Relaxed structures from a DFT study of these cases:
- W on In's site with added H near the interface of amorphous HfO2 on amorphous In3GaZn2O8
- W on In's site near the interface of amorphous HfO2 on amorphous In3GaZn2O8

They can include metastable forms and reference structures, such as a clean host or a free molecule. Learned potentials proposed many of the starting structures, and made any amorphous part.

A periodic cell (Ga10Hf40In29O160WZn20, charge +3), relaxed in HSE06:
260
Lattice="11 0 0 0 11 0 0 0 26.6804" pbc="T T T"
O 4.347 5.763 0.349
In 1.712 9.222 0.255
O 5.048 0.008 0.53
Ga 0.834 4.051 0.745
O 3.462 8.267 0.75
In 9.664 1.792 0.933
O 10.518 5.38 0.941
Zn 5.05 1.867 1.054
O 0.405 7.774 1.148
Zn 6.918 7.397 1.421
O 7.021 5.303 1.455
O 7.432 9.632 1.478
O 8.867 7.335 1.653
In 9.62 9.382 1.787
In 1.911 0.921 1.884
O 0.598 2.572 1.924
In 4.86 9.495 1.943
O 0.707 10.197 1.922
O 1.947 5.038 1.974
In 3.659 6.519 2.114
Zn 7.21 0.426 2.172
In 8.89 5.242 2.345
O 3.554 2.142 2.393
Zn 5.87 4.111 2.373
Ga 0.73 6.424 2.402
O 9.238 0.395 2.47
O 6.393 2.265 2.518
O 9.168 3.2 2.821
O 5.388 7.61 2.785
O 3.124 10.4 2.934
Zn 2.998 3.79 3.223
O 2.113 7.296 3.329
O 4.597 5.016 3.487
O 5.784 10.693 3.537
O 10.521 5.879 3.682
In 1.563 9.217 3.682
Zn 4.244 0.863 3.775
Zn 7.725 2.408 3.923
O 10.282 9.087 3.923
In 10.984 3.392 3.992
O 0.621 1.323 4.341
O 7.942 5.603 4.297
In 9.958 0.113 4.481
In 5.821 6.532 4.618
In 9.259 7.366 4.634
O 1.867 3.904 4.776
O 8.027 0.654 4.916
O 7.298 8.047 4.953
In 6.621 9.901 5.265
O 3.489 1.336 5.453
O 7.1 3.083 5.685
O 9.831 3.633 5.742
O 3.93 6.908 5.762
O 1.863 9.259 5.77
Ga 8.146 4.617 5.884
In 2.696 5.239 6.092
In 1.542 1.177 6.202
O 6.367 5.47 6.379
O 4.765 9.694 6.414
Ga 3.363 8.465 6.545
O 10.669 0.021 6.573
O 9.975 7.793 6.553
Ga 4.281 0.432 6.828
Zn 5.527 3.588 6.84
In 7.677 1.385 6.851
Zn 0.285 9.158 6.92
O 7.432 10.326 7.159
O 1.071 5.529 7.323
O 5.617 1.536 7.36
O 3.87 4.275 7.476
In 10.702 4.004 7.636
O 8.816 5.186 7.613
O 2.773 0.356 7.861
O 0.818 2.242 7.924
Zn 6.281 6.34 7.988
Ga 9.275 6.946 7.964
O 8.851 2.104 8.348
O 2.86 8.131 8.342
In 10.385 0.605 8.588
O 7.67 7.524 8.695
Zn 1.539 6.67 8.774
O 6.273 3.722 8.942
O 0.495 9.661 8.932
In 7.198 9.576 9.02
Zn 5.667 1.821 9.306
O 10.596 7.081 9.343
Zn 2.092 2.071 9.402
In 2.521 9.999 9.423
In 4.288 4.506 9.538
In 8.181 3.731 9.613
O 5.387 6.381 9.676
O 9.079 10.131 9.688
O 10.209 4.313 9.77
O 3.975 2.48 9.86
O 6.608 0.372 10.068
O 2.698 5.798 10.135
Ga 10.342 8.856 10.234
O 4.227 9.501 10.511
O 10.456 1.147 10.573
O 2.262 0.575 10.724
In 3.87 7.487 10.671
Ga 9.889 5.963 10.809
In 6.973 7.003 11.047
O 6.729 9.006 11.044
In 8.457 0.695 11.144
O 1.652 3.132 11.106
O 8.085 5.303 11.127
O 9.13 7.68 11.244
O 1.817 7.92 11.356
Ga 5.532 10.381 11.543
O 8.483 2.759 11.551
In 10.657 3.001 11.604
In 3.594 2.055 11.899
Zn 0.81 0.303 11.966
O 4.023 4.235 11.991
In 2.029 4.957 12.015
O 10.838 9.468 12.018
O 10.909 5.32 12.18
O 5.466 1.1 12.341
O 5.174 6.883 12.395
Zn 8.07 4.173 12.891
O 7.978 10.732 12.893
In 8.946 8.867 12.973
O 2.119 9.924 12.971
W 1.307 8.348 13.059
O 10.848 1.521 13.168
Ga 4.952 5.203 13.215
O 2.154 6.617 13.483
O 5.198 9.924 13.494
O 2.747 1.393 13.618
O 6.382 4.212 13.716
O 10.686 7.662 13.775
O 1.234 4.002 13.902
O 7.631 7.644 13.906
Zn 5.762 8.105 13.928
Hf 6.354 0.493 14.248
O 9.274 4.619 14.326
Zn 3.397 10.635 14.259
Hf 0.06 5.611 14.404
Hf 1.222 2.147 14.704
Zn 9.834 0.817 14.807
O 4.301 5.335 14.949
O 1.922 8.494 14.938
O 5.206 1.972 15.108
O 8.091 0.454 15.344
O 0.523 0.014 15.389
Zn 8.226 6.771 15.512
Hf 3.1 6.935 15.582
O 4.833 8.042 15.616
O 10.449 2.532 15.673
Hf 5.818 3.919 15.736
O 1.479 5.775 15.988
O 5.826 10.779 16.12
O 9.986 6.02 16.187
O 3.115 10.714 16.181
O 2.451 2.415 16.276
O 7.498 2.822 16.297
O 6.974 5.459 16.348
Hf 9.223 3.947 16.423
Hf 1.336 9.783 16.684
Hf 4.307 1.253 16.858
O 7.623 7.987 16.991
Hf 5.776 8.969 17.186
Hf 7.779 0.948 17.308
O 4.709 3.424 17.316
O 2.538 7.779 17.407
O 10.804 8.315 17.383
O 0.061 4.152 17.64
O 9.467 10.71 17.638
Hf 0.599 6.428 17.745
Hf 1.936 3.342 17.954
O 8.595 4.681 18.208
O 5.93 1.296 18.285
O 9.188 2.088 18.262
Hf 7.049 6.052 18.34
Hf 9.018 8.836 18.32
O 5.293 7.406 18.386
O 4.466 9.922 18.502
O 7.197 10.052 18.482
O 1.291 10.715 18.469
O 3.346 1.937 18.681
O 2.139 5.178 18.771
O 0.851 2.147 19.141
Hf 10.454 0.573 19.247
O 5.96 4.845 19.333
Hf 5.233 3.025 19.442
Hf 3.585 8.145 19.395
Hf 9.988 3.686 19.459
O 10.636 5.888 19.541
O 8.321 7.219 19.471
O 1.453 7.712 19.766
O 10.003 9.512 19.973
Hf 5.88 10.704 20.032
Hf 2.488 0.683 20.088
O 6.803 2.448 20.506
O 4.499 1.033 20.717
O 9.797 1.943 20.715
O 8.665 4.526 20.742
Hf 1.494 5.784 20.689
O 3.599 6.581 20.676
O 2.692 9.708 20.731
O 5.057 9.042 20.894
O 0.625 0.193 20.999
O 0.443 3.997 21.047
O 4.295 3.691 21.155
Hf 9.262 6.364 21.154
Hf 0.682 9.081 21.202
O 7.313 10.643 21.373
O 2.288 1.93 21.714
O 0.076 6.98 21.91
Hf 7.458 3.481 22.008
Hf 0.303 2.144 22.075
O 8.002 7.624 22.103
Hf 4.383 5.488 22.234
O 6.397 5.207 22.408
O 2.247 5.631 22.565
Hf 3.889 9.126 22.588
Hf 4.141 2.144 22.651
Hf 8.18 9.536 22.677
O 1.944 8.56 22.823
O 10.194 9.408 22.795
O 4.202 0.019 23.117
O 8.847 5.379 23.1
O 6.181 2.349 23.273
O 8.871 2.619 23.288
O 4.786 7.37 23.28
O 4.03 4.043 23.642
O 0.585 0.667 23.719
O 0.416 3.238 23.818
Hf 7.252 6.586 23.811
Hf 1.342 6.868 23.843
O 7.269 8.642 24.285
O 8.605 10.91 24.28
Hf 9.713 4.201 24.546
O 3.204 1.81 24.559
Hf 7.52 1.706 24.69
Hf 10.506 10.242 24.686
O 10.925 5.903 24.926
O 3.726 9.188 24.858
O 6.134 0.188 24.951
O 5.749 5.805 25.013
O 2.802 6.302 25.075
Hf 4.126 0.101 25.249
Hf 1.173 1.897 25.243
O 0.577 8.493 25.252
O 8.049 3.498 25.511
O 8.398 6.26 25.524
Hf 3.851 4.34 25.607
Hf 4.483 7.387 25.594
Hf 7.294 9.875 26.073
O 10.856 0.56 26.197
O 10.6 3.117 26.211
O 9.3 9.132 26.239
O 2.173 3.491 26.286
Zn 6.783 4.711 26.305
O 5.285 3.206 26.412
Hf 10.03 7.094 26.371
O 2.381 0.269 26.504
O 6.024 8.305 26.582
O 7.93 0.955 26.675

A periodic cell (Ga10Hf40In29O160WZn20, charge +2, net moment 1 μB), relaxed in HSE06:
260
Lattice="11 0 0 0 11 0 0 0 26.6804" pbc="T T T"
O 4.359 5.79 0.328
In 1.735 9.25 0.284
O 5.068 0.04 0.559
O 3.495 8.292 0.737
Ga 0.829 4.083 0.769
O 10.521 5.407 0.93
In 9.65 1.823 0.967
Zn 5.082 1.906 1.107
O 0.435 7.784 1.134
O 7.035 5.322 1.438
Zn 6.926 7.417 1.431
O 7.452 9.668 1.478
O 8.881 7.368 1.587
In 9.634 9.409 1.812
In 1.908 0.935 1.94
O 0.61 2.592 1.931
O 0.719 10.204 1.936
O 1.954 5.067 1.98
In 4.86 9.521 1.973
In 3.679 6.531 2.109
Zn 7.222 0.416 2.271
In 8.908 5.281 2.342
O 3.565 2.152 2.419
Ga 0.752 6.463 2.417
O 9.244 0.416 2.511
O 6.433 2.28 2.544
Zn 5.958 4.138 2.46
O 9.169 3.215 2.774
O 5.397 7.631 2.78
O 3.126 10.408 2.959
Zn 3.024 3.815 3.241
O 2.143 7.343 3.301
O 4.609 5.037 3.459
O 5.792 10.699 3.568
O 10.517 5.954 3.672
In 1.568 9.237 3.744
Zn 4.252 0.871 3.811
O 10.289 9.094 3.922
Zn 7.788 2.396 3.965
In 10.989 3.363 3.98
O 7.918 5.633 4.235
O 0.634 1.29 4.337
In 9.953 0.098 4.555
In 5.786 6.575 4.653
In 9.259 7.382 4.679
O 1.857 3.908 4.757
O 7.299 8.078 4.925
O 8.03 0.652 4.982
In 6.637 9.921 5.327
O 3.48 1.318 5.472
O 9.807 3.674 5.647
O 7.092 3.064 5.675
Ga 8.104 4.636 5.824
O 3.862 6.865 5.752
O 1.872 9.181 5.82
In 1.538 1.224 6.232
In 2.616 5.213 6.15
O 6.327 5.465 6.317
O 4.746 9.669 6.383
O 10.708 0.006 6.593
O 9.94 7.911 6.571
Ga 3.382 8.41 6.594
Zn 5.504 3.561 6.784
Ga 4.255 0.395 6.857
In 7.622 1.407 6.966
Zn 0.339 9.163 7.016
O 7.426 10.341 7.222
O 5.559 1.545 7.39
O 3.817 4.167 7.428
O 1.003 5.475 7.391
O 8.798 5.31 7.458
In 10.55 3.947 7.65
O 2.725 0.316 7.86
O 0.845 2.26 7.935
Ga 9.199 7.028 7.943
O 9.086 2.277 8.085
Zn 6.528 5.986 8.117
O 2.905 8.061 8.422
In 10.345 0.583 8.588
O 6.372 4.025 8.758
O 7.606 7.538 8.769
Zn 1.467 6.614 8.854
O 0.532 9.652 9.004
In 6.992 9.635 9.077
O 10.484 7.025 9.322
Zn 5.407 1.31 9.394
Zn 2.113 2.009 9.381
In 4.359 4.413 9.434
In 2.713 9.934 9.455
O 4.966 10.378 9.596
O 7.268 1.228 9.724
In 8.032 3.329 9.737
O 5.359 6.344 9.711
O 8.998 10.049 9.73
O 10.03 4.219 9.782
O 3.989 2.451 9.898
O 2.705 5.611 10.127
Ga 10.327 8.806 10.221
O 10.419 1.133 10.555
O 2.316 0.487 10.74
In 3.828 7.268 10.691
Ga 9.794 5.861 10.77
In 6.978 7.014 11.001
O 1.606 2.961 11.139
O 1.371 7.61 11.089
O 6.579 9.025 11.126
O 8.008 5.261 11.179
In 8.478 0.603 11.26
O 9.154 7.66 11.315
O 3.47 9.093 11.451
In 10.601 2.974 11.641
Ga 5.104 10.092 11.583
O 8.504 2.7 11.76
Zn 0.789 0.32 11.876
In 3.558 1.923 11.94
In 2.022 4.781 11.983
O 3.988 4.046 12.121
O 10.867 5.201 12.145
O 10.925 9.529 12.074
O 5.403 0.863 12.229
O 5.233 6.76 12.45
W 1.264 8.164 12.775
Zn 8.042 4.198 12.924
O 8.065 10.674 13.026
In 9.025 8.802 13.059
O 10.775 1.404 13.162
Ga 4.956 5.095 13.225
O 2.179 6.431 13.358
O 2.581 0.975 13.537
O 5.17 9.817 13.608
O 10.769 7.544 13.746
O 6.375 4.126 13.791
O 1.176 3.797 13.877
O 7.678 7.641 14.016
Zn 5.793 7.992 13.961
Hf 6.298 0.408 14.241
O 2.346 8.7 14.239
Hf 0.081 5.48 14.321
Zn 3.359 10.378 14.346
O 9.287 4.51 14.366
Zn 9.732 0.664 14.737
Hf 1.144 1.938 14.697
O 4.288 5.307 14.959
O 5.18 1.928 15.098
Hf 3.067 6.938 15.302
O 7.999 0.431 15.42
O 0.435 10.835 15.363
Zn 8.26 6.748 15.588
O 10.409 2.358 15.693
O 4.816 7.956 15.661
Hf 5.79 3.913 15.778
O 1.515 5.721 15.843
O 10.032 5.999 16.124
O 5.713 10.721 16.115
O 2.417 2.326 16.225
O 3.017 10.669 16.273
O 7.476 2.842 16.366
Hf 9.266 3.866 16.402
O 6.908 5.485 16.365
Hf 4.264 1.197 16.841
Hf 1.244 9.775 16.831
O 2.221 7.874 16.979
O 7.61 7.976 17.055
Hf 5.759 8.937 17.189
Hf 7.785 0.983 17.349
O 4.585 3.409 17.31
O 10.692 8.308 17.428
O 0.112 4.139 17.559
Hf 0.587 6.422 17.578
O 9.474 10.751 17.71
Hf 2.01 3.358 17.882
O 8.668 4.749 18.147
O 5.91 1.303 18.282
O 9.205 2.15 18.27
Hf 7.088 6.045 18.341
O 5.281 7.427 18.449
Hf 8.983 8.869 18.401
O 4.485 9.934 18.541
O 7.184 10.085 18.488
O 1.249 10.737 18.558
O 3.329 1.909 18.679
O 2.157 5.224 18.682
O 0.866 2.217 19.13
Hf 10.447 0.646 19.296
O 5.983 4.801 19.266
Hf 5.212 3.018 19.445
Hf 10.061 3.757 19.427
O 10.707 5.956 19.476
O 8.323 7.233 19.509
Hf 3.74 8.23 19.587
O 1.623 7.825 19.777
O 10.011 9.541 20.032
Hf 5.899 10.782 20.035
Hf 2.475 0.761 20.152
O 6.809 2.422 20.485
Hf 1.558 5.853 20.616
O 4.499 1.084 20.738
O 9.8 2.042 20.727
O 8.672 4.571 20.675
O 3.684 6.545 20.673
O 2.729 9.827 20.836
O 0.607 0.272 21.045
O 0.457 4.083 21.041
O 5.076 9.084 20.959
Hf 9.32 6.386 21.143
O 4.335 3.723 21.17
Hf 0.721 9.139 21.22
O 7.335 10.648 21.361
O 2.29 2.012 21.756
O 0.138 7.049 21.849
Hf 7.509 3.488 21.963
Hf 0.295 2.233 22.115
O 8.066 7.641 22.105
Hf 4.419 5.52 22.277
O 6.443 5.22 22.398
O 2.268 5.673 22.524
Hf 4.163 2.197 22.685
Hf 3.896 9.207 22.689
Hf 8.23 9.554 22.673
O 10.242 9.432 22.817
O 1.972 8.606 22.86
O 8.909 5.396 23.056
O 4.218 0.103 23.162
O 6.217 2.383 23.247
O 8.915 2.656 23.275
O 4.796 7.418 23.289
O 0.592 0.729 23.74
O 4.046 4.075 23.659
O 0.439 3.306 23.848
Hf 7.309 6.6 23.805
Hf 1.371 6.885 23.829
O 7.314 8.662 24.274
O 8.633 10.94 24.259
O 3.223 1.875 24.605
Hf 9.717 4.263 24.575
Hf 7.552 1.729 24.679
Hf 10.531 10.277 24.709
O 10.965 5.941 24.925
O 3.776 9.249 24.878
O 6.156 0.224 24.961
O 5.789 5.841 24.998
O 2.833 6.331 25.046
Hf 4.149 0.171 25.307
Hf 1.173 1.935 25.277
O 0.608 8.533 25.262
O 8.038 3.531 25.486
O 8.464 6.236 25.477
Hf 3.845 4.351 25.626
Hf 4.519 7.412 25.597
Hf 7.32 9.912 26.083
O 10.871 0.588 26.222
O 10.592 3.139 26.224
O 9.321 9.17 26.23
O 2.163 3.537 26.305
Zn 6.759 4.707 26.312
O 5.277 3.208 26.409
Hf 10.061 7.139 26.374
O 2.396 0.306 26.533
O 7.965 0.982 26.647
O 6.065 8.324 26.567

A periodic cell (Ga10Hf40In29O160WZn20, charge +1), relaxed in HSE06:
260
Lattice="11 0 0 0 11 0 0 0 26.6804" pbc="T T T"
In 1.732 9.235 0.231
O 4.358 5.78 0.332
O 5.097 0.009 0.49
Ga 0.839 4.075 0.743
O 3.481 8.283 0.722
O 10.527 5.404 0.925
In 9.657 1.802 0.968
Zn 5.164 1.863 1.074
O 0.41 7.808 1.133
O 7.055 5.281 1.439
Zn 6.923 7.355 1.388
O 7.419 9.684 1.489
O 8.866 7.355 1.586
In 1.977 0.947 1.834
In 9.612 9.403 1.792
O 0.715 10.249 1.849
O 0.65 2.575 1.915
O 1.962 5.078 1.934
In 4.918 9.507 1.929
In 3.679 6.533 2.108
In 8.928 5.252 2.35
Zn 7.247 0.391 2.38
O 3.626 2.142 2.387
Ga 0.747 6.457 2.391
O 9.256 0.4 2.525
Zn 5.967 4.098 2.454
O 6.473 2.252 2.562
O 9.204 3.186 2.762
O 5.418 7.617 2.754
O 3.167 10.424 2.84
Zn 3.048 3.808 3.171
O 2.128 7.359 3.277
O 4.628 5.025 3.428
In 1.546 9.282 3.573
O 5.792 10.665 3.602
O 10.524 5.955 3.659
Zn 4.241 0.843 3.814
O 10.281 9.074 3.867
Zn 7.834 2.407 4.002
In 0.041 3.276 3.986
O 7.928 5.599 4.231
O 0.645 1.228 4.366
In 9.968 0.039 4.596
In 5.821 6.559 4.612
O 1.893 3.945 4.673
In 9.298 7.365 4.676
O 7.343 8.061 4.929
O 8.048 0.629 5.003
In 6.671 9.896 5.353
O 3.526 1.269 5.513
O 9.789 3.575 5.601
O 3.859 6.893 5.595
O 1.923 9.514 5.59
O 7.09 3.042 5.723
Ga 8.108 4.609 5.824
In 2.656 5.209 6.095
In 1.591 0.894 6.222
O 6.34 5.475 6.299
Ga 3.32 8.477 6.325
O 4.793 9.631 6.396
O 10.034 7.83 6.569
O 10.713 10.839 6.625
Ga 4.337 0.366 6.89
Zn 5.527 3.581 6.916
In 7.681 1.394 6.995
Zn 0.542 9.004 7.054
O 1.002 5.314 7.31
O 7.445 10.332 7.268
O 5.61 1.543 7.434
O 8.842 5.209 7.443
O 3.855 4.324 7.492
In 10.596 3.808 7.599
O 2.853 0.175 7.943
O 0.925 2.101 7.897
Ga 9.232 6.923 7.905
O 2.344 8.107 7.862
O 9.182 2.209 8.105
Zn 6.397 6.059 8.077
In 10.461 0.527 8.615
Zn 1.446 6.534 8.7
O 7.635 7.494 8.722
O 6.341 4.139 8.821
In 7.115 9.561 9.122
O 0.522 9.665 9.066
Zn 2.218 1.952 9.344
O 10.504 6.934 9.293
Zn 5.496 1.402 9.428
In 4.267 4.579 9.549
In 2.668 9.797 9.527
O 5.225 6.513 9.646
In 8.049 3.425 9.737
O 7.365 1.39 9.763
O 4.056 2.544 9.841
O 10.06 4.214 9.773
O 9.049 10.015 9.872
O 5.294 10.471 9.862
O 2.58 5.918 10.186
Ga 10.357 8.65 10.168
O 10.613 1.047 10.624
O 2.483 0.5 10.736
Ga 9.785 5.825 10.834
In 3.764 7.62 10.777
In 6.867 6.887 10.922
O 1.718 3.121 11.034
In 8.643 0.732 11.241
O 7.966 5.207 11.161
O 9.111 7.581 11.268
O 6.749 8.899 11.266
O 0.69 8.102 11.454
In 10.737 2.978 11.552
Ga 5.717 10.449 11.705
O 8.652 2.758 11.812
In 3.628 2.14 11.89
O 4.005 4.308 11.941
In 1.981 5.002 11.996
Zn 1.083 0.367 12.062
O 10.811 5.125 12.231
O 5.5 1.224 12.333
O 5.134 6.89 12.405
O 7.628 10.784 12.74
In 8.536 8.827 12.831
Zn 7.99 4.174 12.959
O 1.977 9.804 12.975
O 10.906 1.499 13.2
Ga 4.886 5.237 13.229
W 0.899 8.314 13.245
O 2.203 6.87 13.322
O 10.381 9.658 13.275
O 5.113 10.016 13.506
O 2.688 1.375 13.55
O 6.249 4.151 13.733
O 1.489 4.012 13.811
Zn 5.597 8.13 13.913
O 10.593 7.236 13.979
O 7.447 7.726 14.074
Zn 3.268 10.6 14.209
Hf 6.326 0.621 14.271
Zn 9.931 0.246 14.466
O 8.918 4.873 14.475
Hf 10.96 5.232 14.521
Hf 1.209 2.179 14.709
O 4.257 5.422 14.974
O 5.087 2.001 15.143
O 1.649 8.544 15.102
O 8.179 0.505 15.21
O 10.649 3.3 15.418
Zn 8.267 6.693 15.445
O 0.504 0.288 15.615
Hf 2.977 7.018 15.551
O 4.703 8.136 15.622
Hf 5.727 3.957 15.748
O 1.463 5.745 15.988
O 5.908 10.835 16.134
O 7.412 2.782 16.248
O 3.1 10.707 16.169
O 2.433 2.403 16.308
O 6.967 5.397 16.43
O 9.948 5.965 16.379
Hf 9.064 3.997 16.539
Hf 1.29 9.841 16.729
Hf 4.269 1.243 16.891
O 7.589 7.95 17.021
Hf 7.784 0.916 17.215
Hf 5.764 8.975 17.16
O 4.652 3.454 17.354
O 2.521 7.782 17.438
O 10.781 8.332 17.43
O 9.458 10.702 17.634
Hf 0.545 6.411 17.732
O 0.05 4.147 17.758
Hf 1.933 3.364 17.974
O 9.232 2.128 18.103
O 5.944 1.323 18.284
O 8.521 4.671 18.336
Hf 8.991 8.822 18.329
Hf 7 6.096 18.373
O 5.275 7.446 18.39
O 4.46 9.963 18.471
O 7.19 10.064 18.459
O 1.296 10.699 18.547
O 3.339 1.943 18.705
O 2.134 5.197 18.798
Hf 10.45 0.575 19.237
O 0.87 2.13 19.166
Hf 5.224 3.049 19.443
O 5.9 4.896 19.372
Hf 3.553 8.183 19.384
Hf 9.981 3.693 19.491
O 8.298 7.234 19.503
O 10.623 5.922 19.575
O 1.445 7.749 19.812
O 9.981 9.535 19.982
Hf 5.88 10.739 20.005
Hf 2.472 0.718 20.121
O 6.813 2.503 20.498
O 4.505 1.07 20.722
O 9.767 1.938 20.669
Hf 1.485 5.813 20.689
O 3.596 6.627 20.675
O 2.691 9.745 20.749
O 8.697 4.541 20.811
O 5.053 9.084 20.875
O 0.597 0.217 21.023
O 0.435 3.999 21.058
O 4.278 3.713 21.159
Hf 9.259 6.391 21.18
Hf 0.671 9.109 21.217
O 7.31 10.673 21.352
O 2.268 1.952 21.745
O 0.07 7.002 21.939
Hf 7.439 3.519 22.019
Hf 0.268 2.155 22.08
O 7.994 7.66 22.11
Hf 4.381 5.522 22.222
O 6.395 5.249 22.405
O 2.248 5.658 22.56
Hf 3.892 9.152 22.578
Hf 4.137 2.178 22.652
Hf 8.173 9.573 22.67
O 1.947 8.586 22.829
O 10.187 9.426 22.801
O 4.198 0.047 23.106
O 8.844 5.428 23.129
O 6.179 2.377 23.268
O 8.895 2.647 23.259
O 4.793 7.396 23.27
O 4.037 4.079 23.639
O 0.577 0.693 23.718
O 0.422 3.261 23.816
Hf 7.248 6.632 23.824
Hf 1.339 6.894 23.845
O 8.617 10.954 24.246
O 7.26 8.694 24.282
Hf 9.727 4.23 24.544
O 3.211 1.844 24.55
Hf 7.539 1.73 24.678
Hf 10.495 10.271 24.694
O 3.743 9.217 24.847
O 6.147 0.224 24.918
O 10.926 5.926 24.929
O 5.752 5.825 25.009
O 2.804 6.332 25.067
Hf 4.141 0.133 25.233
Hf 1.172 1.921 25.242
O 0.572 8.522 25.241
O 8.047 3.54 25.471
O 8.386 6.317 25.526
Hf 3.866 4.35 25.609
Hf 4.486 7.41 25.594
Hf 7.278 9.932 26.095
O 10.861 0.592 26.193
O 10.599 3.135 26.216
O 9.29 9.184 26.234
O 2.177 3.511 26.277
Zn 6.771 4.712 26.303
O 5.294 3.193 26.39
Hf 10.019 7.131 26.376
O 2.397 0.292 26.466
O 7.959 0.989 26.63
O 6.04 8.319 26.581
